Relaxed surfaces of In22SiMnAs8Se24 (Cm)

Miller indices refer to the conventional cell with roughly a = 14.4 Å, b = 16.5 Å, c = 13.8 Å, beta = 100.0°. A slab's termination, or an adsorbate's site, needn't be the most stable one. Unless it was free, the lattice is the bulk crystal's, which may come from another functional.

A (010) slab (16 As, 44 In, 2 Mn, 48 Se and 2 Si atoms, net moment 10 μB), relaxed in r2SCAN+rVV10 with the first 55 atoms held:
112
Lattice="13.7328 0 0 2.4754 14.2614 0 0 0 28.8882" pbc="T T F"
In 13.717 0.009 11.355
Se 11.284 0.662 11.355
Se 1.592 2.133 11.355
Mn 7.699 3.415 11.355
Se 5.203 3.808 11.355
Si 11.438 5.419 11.355
As 9.084 5.591 11.355
In 14.917 7.055 11.355
Se 12.351 7.454 11.355
Se 2.68 9.242 11.355
In 8.865 10.674 11.355
Se 6.27 10.934 11.355
In 12.716 12.626 11.355
As 10.119 12.942 11.355
Se 11.869 3.992 13.208
In 8.223 7.099 13.344
In 6.851 0.074 13.425
Se 4.391 0.652 13.429
Se 8.458 2.138 13.406
In 0.772 3.591 13.366
In 4.76 5.429 13.371
As 2.122 5.801 13.43
Se 5.771 7.743 13.374
Se 9.717 9.286 13.407
In 1.977 10.693 13.434
In 5.932 12.577 13.43
As 3.318 12.907 13.407
Se 13.126 10.996 13.459
Se 1.525 2.178 15.448
Se 12.557 7.817 15.43
Se 11.319 0.686 15.541
In 7.642 3.492 15.455
Se 5.048 3.807 15.478
In 11.463 5.547 15.469
As 8.879 5.781 15.495
In 1.247 7.128 15.502
Se 2.763 9.308 15.523
In 8.88 10.623 15.516
Se 6.285 10.938 15.492
In 12.701 12.678 15.501
As 10.117 12.912 15.476
In 2.485 14.259 15.469
In 0.74 3.562 17.536
Se 11.889 3.866 17.512
In 4.694 5.446 17.54
In 8.089 7.204 17.545
Se 5.628 7.783 17.542
As 3.36 12.932 17.541
Se 4.533 0.612 17.597
Se 8.48 2.155 17.563
As 2.08 5.776 17.563
Se 9.696 9.269 17.565
In 2.01 10.721 17.605
In 5.998 12.56 17.6
In 9.461 14.229 17.627
Se 14.084 13.746 5.989
Se 12.851 6.956 6.19
As 10.046 13.097 6.827
As 8.874 5.942 6.866
Se 0.577 2.473 6.963
Se 2.498 9.44 6.981
Se 5.115 3.84 7.26
Se 6.274 10.881 7.28
In 13.498 0.151 7.499
In 14.965 7.334 7.48
In 12.46 12.566 7.502
In 11.296 5.568 7.592
In 8.738 11.043 7.632
In 7.579 3.874 7.716
In 6.902 0.018 9.151
Se 4.434 0.632 9.209
In 8.281 7.057 9.23
In 2.054 10.622 9.184
In 5.959 12.56 9.204
Se 8.545 2.098 9.315
In 0.86 3.504 9.258
In 4.828 5.412 9.281
As 2.15 5.756 9.288
Se 5.835 7.726 9.329
Se 9.775 9.292 9.287
As 3.308 12.902 9.283
Se 13.155 10.91 9.389
Se 11.926 3.978 9.61
Se 13.115 11.133 17.685
Se 11.171 0.346 19.589
Se 1.587 2.113 19.577
Se 5.07 3.776 19.562
As 8.893 5.801 19.632
Se 2.865 9.278 19.646
Se 6.483 10.954 19.593
Si 12.749 12.555 19.581
As 10.36 12.68 19.601
In 7.719 3.486 19.717
In 11.514 5.454 19.694
In 1.264 7.092 19.745
Se 12.557 7.758 19.7
Mn 9.021 10.46 19.715
In 2.494 14.223 19.697
In 14.383 3.93 21.248
In 1.958 11.172 21.184
In 7.05 0.154 21.336
In 4.44 5.55 21.344
Se 13.132 11.167 21.338
In 5.76 12.743 21.285
Se 11.917 3.642 21.497
In 8.059 7.438 21.459
Se 8.244 2.294 21.9
Se 9.355 9.489 21.932
As 3.293 13.179 22.037
As 1.993 5.96 22.058
Se 4.804 0.074 22.493
Se 5.903 7.049 22.713

A (010) slab (16 As, 44 In, 2 Mn, 48 Se and 2 Si atoms, net moment 10 μB), relaxed in r2SCAN+rVV10 with the first 42 atoms held:
112
Lattice="13.7328 0 0 2.4754 14.2614 0 0 0 30.9705" pbc="T T F"
Se 11.869 3.992 13.208
In 8.223 7.099 13.344
In 6.851 0.074 13.425
Se 4.391 0.652 13.429
Se 8.458 2.138 13.406
In 0.772 3.591 13.366
In 4.76 5.429 13.371
As 2.122 5.801 13.43
Se 5.771 7.743 13.374
Se 9.717 9.286 13.407
In 1.977 10.693 13.434
In 5.932 12.577 13.43
As 3.318 12.907 13.407
Se 13.126 10.996 13.459
Se 1.525 2.178 15.448
Se 12.557 7.817 15.43
Se 11.319 0.686 15.541
In 7.642 3.492 15.455
Se 5.048 3.807 15.478
In 11.463 5.547 15.469
As 8.879 5.781 15.495
In 1.247 7.128 15.502
Se 2.763 9.308 15.523
In 8.88 10.623 15.516
Se 6.285 10.938 15.492
In 12.701 12.678 15.501
As 10.117 12.912 15.476
In 2.485 14.259 15.469
In 0.74 3.562 17.536
Se 11.889 3.866 17.512
In 4.694 5.446 17.54
In 8.089 7.204 17.545
Se 5.628 7.783 17.542
As 3.36 12.932 17.541
Se 4.533 0.612 17.597
Se 8.48 2.155 17.563
As 2.08 5.776 17.563
Se 9.696 9.269 17.565
In 2.01 10.721 17.605
In 5.998 12.56 17.6
In 9.461 14.229 17.627
Se 13.107 11.122 17.762
Se 13.964 13.626 6.206
As 9.838 12.926 6.776
Se 0.483 2.232 7.29
Se 6.109 10.723 7.35
In 12.216 12.481 7.545
In 8.561 10.928 7.685
In 12.597 0.514 8.165
Se 5.963 7.139 8.437
As 1.995 5.983 8.895
In 6.843 0.184 8.958
As 3.253 12.989 9.011
Se 8.408 2.164 9.081
Se 4.339 0.596 9.238
In 5.862 12.528 9.168
In 0.69 3.744 9.319
Se 9.663 9.211 9.349
Se 13.034 10.776 9.427
Se 11.841 4.178 9.547
In 4.428 5.509 9.646
In 8.114 7.111 9.678
In 15.605 10.99 9.709
Se 11.461 0.569 10.708
Mn 7.768 3.227 11.181
In 1.216 6.906 11.207
As 10.053 13.061 11.213
Se 1.637 2.223 11.335
Si 11.49 5.435 11.347
In 2.723 14.258 11.278
Se 5.251 3.8 11.383
As 9.091 5.496 11.424
Se 2.682 9.2 11.376
In 8.885 10.751 11.42
Se 6.279 10.963 11.366
In 12.612 12.624 11.367
Se 12.417 7.474 11.489
Se 11.179 0.343 19.482
As 10.328 12.627 19.546
Se 1.444 2.07 19.595
In 7.647 3.621 19.551
Se 5.041 3.833 19.604
In 11.374 5.493 19.603
Se 2.875 9.354 19.635
Se 6.489 10.93 19.587
Si 12.727 12.566 19.624
In 1.485 7.127 19.693
As 8.815 5.93 19.758
Mn 9.005 10.357 19.79
In 2.453 14.037 19.764
Se 12.698 7.699 20.263
In 14.367 3.859 21.262
In 5.666 12.64 21.325
In 9.351 14.242 21.292
Se 13.079 11.308 21.424
Se 11.797 3.645 21.544
Se 8.426 2.081 21.622
Se 5.576 7.726 21.733
In 1.928 10.875 21.652
In 4.625 5.397 21.803
Se 9.645 9.295 21.889
As 2.015 5.858 21.959
In 8.081 7.315 22.012
As 3.233 13.113 22.075
Se 4.725 0.009 22.534
In 13.834 7.645 22.805
In 7.324 3.797 23.286
In 10.979 5.35 23.425
Se 4.871 3.592 23.62
Se 1.721 9.362 23.68
As 8.6 5.796 24.195
Se 12.726 6.495 24.764

A (001) slab (8 As, 22 In, 1 Mn, 24 Se and 1 Si atoms, net moment 3.6 μB), relaxed in r2SCAN+rVV10 with the first 28 atoms held:
56
Lattice="10.9818 0 0 -1.4425 10.8866 0 0 0 25.3801" pbc="T T F"
In 10.153 2.195 10.214
In 0.842 10.353 10.214
In 6.318 0.897 10.409
In 3.157 3.603 10.385
In 7.046 5.025 10.364
In 0.06 6.381 10.409
In 4.056 7.645 10.364
Mn 8.002 9.132 10.477
As 1.543 1.761 11.233
As 9.446 4.499 11.236
As 3.22 9.955 11.236
Se 8.646 0.446 11.444
Se -0.694 8.629 11.444
Se 5.506 3.17 11.462
Se 2.419 5.875 11.462
As 6.433 7.341 11.47
In 1.456 1.661 13.845
In 9.287 4.357 13.822
Si 6.279 7.166 13.819
In 3.099 9.779 13.822
Se 4.855 5.54 14.371
Se 4.049 1.43 14.529
Se 7.66 2.56 14.511
Se 0.886 4.202 14.529
Se 8.551 6.947 14.488
Se 1.532 7.93 14.511
Se 5.764 9.389 14.488
Se 9.385 10.711 14.481
In 3.733 1.164 7.091
In 0.664 3.853 7.091
Se 6.392 1.029 7.74
Se 9.944 2.07 7.667
Se 0.18 6.472 7.74
In 8.592 6.708 7.745
In 5.521 9.399 7.745
Se 0.745 10.129 7.667
Se 3.27 3.732 7.759
Se 6.9 4.91 7.779
Se 3.961 7.486 7.779
Se 8.105 9.25 7.875
In 0.039 0.044 17.031
In 4.862 5.548 17.026
In 7.942 2.742 17.057
In 1.676 8.233 17.057
In 3.808 1.199 17.18
In 0.689 3.933 17.18
In 8.518 6.666 17.228
In 5.489 9.32 17.228
Se 3.201 3.653 17.912
Se 6.289 0.857 17.993
Se 0.023 6.348 17.993
Se 7.951 9.074 18.087
As 10.18 2.183 18.365
As 7.041 4.882 18.357
As 3.915 7.621 18.357
As 0.827 10.378 18.365

A (100) slab (16 As, 44 In, 2 Mn, 48 Se and 2 Si atoms, net moment 7.7 μB), relaxed in r2SCAN+rVV10 with the first 47 atoms held:
112
Lattice="13.7328 0 0 0 16.5191 0 0 0 27.1764" pbc="T T F"
Se 10.631 6.407 10.995
Se 10.631 10.112 10.995
Se 10.651 2.103 11.121
Se 10.651 14.416 11.121
Se 3.794 0 11.184
Se 3.81 4.137 11.18
Se 3.965 8.26 11.179
Se 3.81 12.383 11.18
In 6.389 0 11.444
In 13.235 2.079 11.425
In 13.267 6.249 11.396
In 13.267 10.27 11.396
In 13.235 14.44 11.425
In 6.405 4.16 11.495
In 6.405 12.359 11.495
Mn 6.461 8.26 11.572
Se 7.242 2.052 12.832
Se 0.287 4.167 12.809
Se 7.22 6.209 12.849
Se 7.22 10.31 12.849
Se 0.287 12.352 12.809
Se 7.242 14.467 12.832
Se 0.204 0 12.876
Se 0.354 8.26 12.854
Se 10.081 4.074 14.301
Se 3.153 6.186 14.335
Se 10.047 8.26 14.325
Se 3.153 10.333 14.335
Se 10.081 12.445 14.301
Se 3.295 2.018 14.375
Se 3.295 14.501 14.375
Se 9.876 0 14.664
In 5.614 6.19 14.914
In 5.614 10.33 14.914
In 5.748 1.988 15.019
In 12.505 4.146 14.99
In 12.479 8.26 14.978
In 12.505 12.373 14.99
In 5.748 14.531 15.019
In 12.441 0 15.063
As 13.379 2.074 16.317
As 6.404 4.139 16.337
As 13.338 6.208 16.342
As 6.406 8.26 16.307
As 13.338 10.311 16.342
As 6.404 12.38 16.337
As 13.379 14.445 16.317
In 0.074 8.26 6.814
Se 11.157 0 7.141
Se 4.272 2.058 7.178
Se 11.365 4.087 7.177
Se 11.365 12.432 7.177
Se 4.272 14.462 7.178
Se 4.441 6.217 7.274
Se 4.441 10.302 7.274
Se 11.022 8.26 7.486
In 13.488 0 8.008
In 6.604 2.101 8.027
In 6.604 14.418 8.027
In 13.633 4.309 8.233
In 13.633 12.21 8.233
In 6.71 6.318 8.255
In 6.71 10.201 8.255
As 7.659 0 9.09
As 0.826 2.064 9.12
As 7.707 4.125 9.15
As 0.771 6.536 9.068
As 0.771 9.983 9.068
As 7.707 12.394 9.15
As 0.826 14.455 9.12
In 10.262 0 9.542
In 10.305 4.191 9.485
As 7.886 8.26 9.451
Si 10.289 8.26 9.518
In 10.305 12.329 9.485
In 3.412 2.08 9.598
In 3.327 6.252 9.614
In 3.327 10.268 9.614
In 3.412 14.439 9.598
As 6.647 0 16.496
In 9.006 4.117 16.619
In 9.006 12.402 16.619
In 2.257 2.065 16.706
In 2.188 6.222 16.696
In 9.005 8.26 16.657
In 2.188 10.297 16.696
In 2.257 14.454 16.706
Si 9.048 0 16.761
Se 9.5 1.846 18.086
Se 9.5 14.673 18.086
Se 9.472 6.162 18.195
Se 9.472 10.357 18.195
Se 2.861 0 18.27
Se 2.579 4.143 18.277
Se 2.643 8.26 18.281
Se 2.579 12.377 18.277
Mn 5.275 0 18.56
In 12.208 2.04 18.692
In 5.192 4.273 18.671
In 12.1 6.192 18.701
In 5.28 8.26 18.723
In 12.1 10.327 18.701
In 5.192 12.246 18.671
In 12.208 14.479 18.692
Se 5.809 1.953 19.643
Se 5.809 14.566 19.643
Se 12.959 0 20.003
Se 12.42 4.101 20.121
Se 5.854 6.209 20.129
Se 12.689 8.26 20.06
Se 5.854 10.31 20.129
Se 12.42 12.418 20.121

A (100) slab (16 As, 44 In, 2 Mn, 48 Se and 2 Si atoms, net moment 6.5 μB), relaxed in r2SCAN+rVV10 with the first 47 atoms held:
112
Lattice="13.7328 0 0 0 16.5191 0 0 0 27.1764" pbc="T T F"
Se 10.631 6.407 10.995
Se 10.631 10.112 10.995
Se 10.651 2.103 11.121
Se 10.651 14.416 11.121
Se 3.794 0 11.184
Se 3.81 4.137 11.18
Se 3.965 8.26 11.179
Se 3.81 12.383 11.18
In 6.389 0 11.444
In 13.235 2.079 11.425
In 13.267 6.249 11.396
In 13.267 10.27 11.396
In 13.235 14.44 11.425
In 6.405 4.16 11.495
In 6.405 12.359 11.495
Mn 6.461 8.26 11.572
Se 7.242 2.052 12.832
Se 0.287 4.167 12.809
Se 7.22 6.209 12.849
Se 7.22 10.31 12.849
Se 0.287 12.352 12.809
Se 7.242 14.467 12.832
Se 0.204 0 12.876
Se 0.354 8.26 12.854
Se 10.081 4.074 14.301
Se 3.153 6.186 14.335
Se 10.047 8.26 14.325
Se 3.153 10.333 14.335
Se 10.081 12.445 14.301
Se 3.295 2.018 14.375
Se 3.295 14.501 14.375
Se 9.876 0 14.664
In 5.614 6.19 14.914
In 5.614 10.33 14.914
In 5.748 1.988 15.019
In 12.505 4.146 14.99
In 12.479 8.26 14.978
In 12.505 12.373 14.99
In 5.748 14.531 15.019
In 12.441 0 15.063
As 13.379 2.074 16.317
As 6.404 4.139 16.337
As 13.338 6.208 16.342
As 6.406 8.26 16.307
As 13.338 10.311 16.342
As 6.404 12.38 16.337
As 13.379 14.445 16.317
In 0.066 8.26 6.837
Se 11.104 0 7.095
Se 4.286 2.064 7.215
Se 11.438 4.138 7.205
Se 11.438 12.381 7.205
Se 4.286 14.455 7.215
In 13.681 0 7.319
Se 4.439 6.222 7.285
Se 4.439 10.297 7.285
Se 11.01 8.26 7.486
In 6.571 2.062 8.148
In 6.571 14.458 8.148
In 13.711 4.209 8.32
In 6.702 6.307 8.27
In 6.702 10.212 8.27
In 13.711 12.31 8.32
As 7.732 0 9.149
As 0.749 1.894 9.109
As 0.764 6.508 9.071
As 0.764 10.011 9.071
As 0.749 14.625 9.109
As 7.719 4.121 9.162
As 7.719 12.398 9.162
As 7.881 8.26 9.45
In 10.406 0 9.494
In 10.326 4.181 9.468
Si 10.286 8.26 9.516
In 10.326 12.338 9.468
In 3.305 2.079 9.602
In 3.314 6.251 9.622
In 3.314 10.268 9.622
In 3.305 14.44 9.602
As 6.646 0 16.501
In 9.004 4.113 16.617
In 9.004 12.406 16.617
In 2.26 2.065 16.704
In 2.193 6.221 16.694
In 9.003 8.26 16.657
In 2.193 10.298 16.694
In 2.26 14.454 16.704
Si 9.045 0 16.76
Se 9.498 1.847 18.088
Se 9.498 14.672 18.088
Se 9.468 6.161 18.198
Se 9.468 10.358 18.198
Se 2.858 0 18.267
Se 2.577 4.143 18.281
Se 2.636 8.26 18.286
Se 2.577 12.376 18.281
Mn 5.276 0 18.569
In 12.208 2.034 18.685
In 5.193 4.27 18.666
In 12.097 6.184 18.686
In 5.279 8.26 18.715
In 12.097 10.335 18.686
In 5.193 12.25 18.666
In 12.208 14.485 18.685
Se 5.817 1.956 19.649
Se 5.817 14.563 19.649
Se 12.914 0 20.03
Se 12.417 4.1 20.122
Se 5.845 6.21 20.131
Se 12.665 8.26 20.062
Se 5.845 10.309 20.131
Se 12.417 12.419 20.122

A (021) slab (16 As, 44 In, 2 Mn, 48 Se and 2 Si atoms, net moment 10 μB), relaxed in r2SCAN+rVV10 with the first 56 atoms held:
112
Lattice="14.4747 0 0 4.8888 15.8523 0 0 0 30.341" pbc="T T F"
In 7.231 4.289 11.966
In 14.558 4.269 11.955
In 9.727 12.388 12.037
In 8.306 8.537 12.129
In 16.965 12.356 12.089
Se 3.623 1.188 12.245
In 15.548 8.564 12.215
Se 5.844 8.981 12.402
Se 10.981 1.093 12.479
Se 12.148 5.208 12.527
Se 13.097 9.078 12.525
As 7.261 13.074 12.502
As 14.498 13.083 12.486
Se 4.864 5.331 12.602
In 5.993 11.133 13.719
In 10.838 3.322 13.812
In 3.568 3.381 13.768
In 7.049 15.294 13.827
In 13.312 11.219 13.867
In 14.286 15.277 13.854
Se 14.211 0.051 14.153
Se 9.867 7.98 14.22
Se 11.863 15.845 14.248
As 8.428 4.141 14.28
As 15.633 4.161 14.318
Se 2.596 8.123 14.307
Se 10.901 12.189 14.385
Se 18.159 12.173 14.377
In 7.239 2.169 15.491
In 14.476 2.152 15.52
In 9.68 10.2 15.575
Mn 17.031 10.279 15.623
In 8.306 6.375 15.671
In 15.548 6.464 15.655
Se 5.844 6.82 15.941
Se 8.633 14.833 15.939
Se 13.097 6.975 15.971
As 7.23 10.924 16.017
Se 4.831 3.136 16.057
Se 12.068 3.097 16.121
As 14.65 11.127 16.141
Se 15.749 14.668 16.131
In 3.601 1.185 17.313
In 5.993 8.976 17.253
In 13.312 9.147 17.261
In 10.805 1.173 17.386
Si 14.417 13.132 17.365
In 7.097 13.154 17.378
Se 2.623 5.844 17.747
Se 12.255 13.602 17.652
Se 4.655 13.697 17.709
As 1.191 1.975 17.827
As 8.396 2.018 17.827
Se 9.86 5.837 17.758
Se 3.684 10.036 17.877
Se 10.901 10.051 17.888
Se 17.162 12.284 7.403
Se 9.998 12.677 7.482
As 14.261 15.375 8.556
In 8.414 11.342 8.83
In 16.544 14.299 8.833
As 7.227 15.637 8.813
In 15.565 11.022 8.886
Se 5.934 11.369 8.941
Se 13.094 11.121 8.993
Mn 9.488 14.553 8.979
Se 11.12 3.221 9.051
Se 3.574 3.118 9.181
In 13.253 13.471 10.094
In 6.111 13.674 10.118
In 9.503 1.563 10.2
Si 2.293 1.586 10.283
In 10.397 5.114 10.497
In 3.12 5.175 10.617
As 8.19 6.375 10.556
As 15.4 6.435 10.567
Se 14.595 2.046 10.68
Se 9.88 10.141 10.727
Se 7.07 2.092 10.755
Se 17.154 10.098 10.771
Se 18.129 14.415 10.92
Se 10.982 14.42 11.023
In 15.431 4.292 18.911
In 8.223 4.298 18.998
In 4.911 15.818 19.143
In 12.204 15.818 19.122
In 2.604 8.088 19.177
In 9.82 8.065 19.188
Se 15.748 12.85 19.244
Se 8.651 12.737 19.493
Se 4.834 0.834 19.6
As 7.311 8.732 19.564
As 14.582 8.837 19.6
Se 12.056 0.98 19.678
In 13.103 6.987 20.608
In 7.059 11.088 20.626
In 14.218 11.227 20.58
Se 13.724 4.546 20.707
In 5.851 6.915 20.665
Se 6.591 4.507 20.86
In 8.295 14.921 21.041
In 15.531 14.999 20.961
As 8.317 0.14 21.538
Se 3.531 7.392 21.461
Se 10.806 7.5 21.469
As 1.03 0.014 21.567
In 4.646 13.693 22.032
Se 12.394 11.427 22.224
In 11.851 13.922 22.193
Se 5.372 11.271 22.404
Se 16.683 13.594 22.748
Se 9.53 14.17 23.146
